Relaxed crystal structures

NbCoB (Pnma), relaxed in r2SCAN:
{"group": "Pnma", "cell": {"a": 5.809, "b": 3.331, "c": 6.728}, "sites": [["Nb", "4c", 0.023, 0.25, 0.1821], ["Co", "4c", 0.1428, 0.25, 0.5602], ["B", "4c", 0.7752, 0.25, 0.6181]]}

NbCoB (P-62m), relaxed in r2SCAN:
{"group": "P-62m", "cell": {"a": 5.972, "c": 3.204}, "sites": [["Nb", "3f", 0.4106, 0, 0], ["Co", "3g", 0.7566, 0, 0.5], ["B", "1a", 0, 0, 0], ["B", "2d", "1/3", "2/3", 0.5]]}

VCoB (Pnma), relaxed in r2SCAN:
{"group": "Pnma", "cell": {"a": 5.52, "b": 3.161, "c": 6.415}, "sites": [["V", "4c", 0.0255, 0.25, 0.1773], ["Co", "4c", 0.148, 0.25, 0.5619], ["B", "4c", 0.77, 0.25, 0.6272]]}

NbCoB (Cmcm), relaxed in r2SCAN:
{"group": "Cmcm", "cell": {"a": 3.262, "b": 13.396, "c": 3.081}, "sites": [["Nb", "4c", 0, 0.4025, 0.25], ["Co", "4c", 0, 0.2073, 0.25], ["B", "4c", 0, 0.0355, 0.25]]}

CoAlB (Cmcm), relaxed in r2SCAN:
{"group": "Cmcm", "cell": {"a": 2.676, "b": 15.506, "c": 2.912}, "sites": [["Co", "4c", 0, 0.4243, 0.25], ["Al", "4c", 0, 0.1828, 0.25], ["B", "4c", 0, 0.031, 0.25]]}

CoAlB (Imma), no spin, relaxed in r2SCAN:
{"group": "Imma", "cell": {"a": 2.662, "b": 2.975, "c": 15.818}, "sites": [["Co", "4e", 0, 0.25, 0.0735], ["Al", "4e", 0, 0.25, 0.6747], ["B", "4e", 0, 0.25, 0.5294]]}

NbCoB (Pmmn), relaxed in r2SCAN:
{"group": "Pmmn", "origin": 2, "cell": {"a": 3.223, "b": 17.148, "c": 5.949}, "sites": [["Nb", "2a", 0.25, 0.25, 0.6436], ["Nb", "4e", 0.25, 0.1261, 0.0269], ["Nb", "4e", 0.25, 0.0707, 0.531], ["Co", "2b", 0.25, 0.75, 0.0109], ["Co", "4e", 0.25, 0.8229, 0.645], ["Co", "4e", 0.25, 0.9761, 0.144], ["B", "2a", 0.25, 0.25, 0.2323], ["B", "4e", 0.25, 0.8518, 0.266], ["B", "4e", 0.25, 0.9526, 0.7678]]}

NbCoB (Pmma), relaxed in r2SCAN:
{"group": "Pmma", "cell": {"a": 10.364, "b": 3.191, "c": 6.018}, "sites": [["Nb", "4i", 0.0453, 0, 0.7395], ["Nb", "2e", 0.25, 0, 0.3597], ["Co", "4j", 0.1269, 0.5, 0.0731], ["Co", "2f", 0.25, 0.5, 0.7064], ["B", "4j", 0.0847, 0.5, 0.4532], ["B", "2e", 0.25, 0, 0.9517]]}
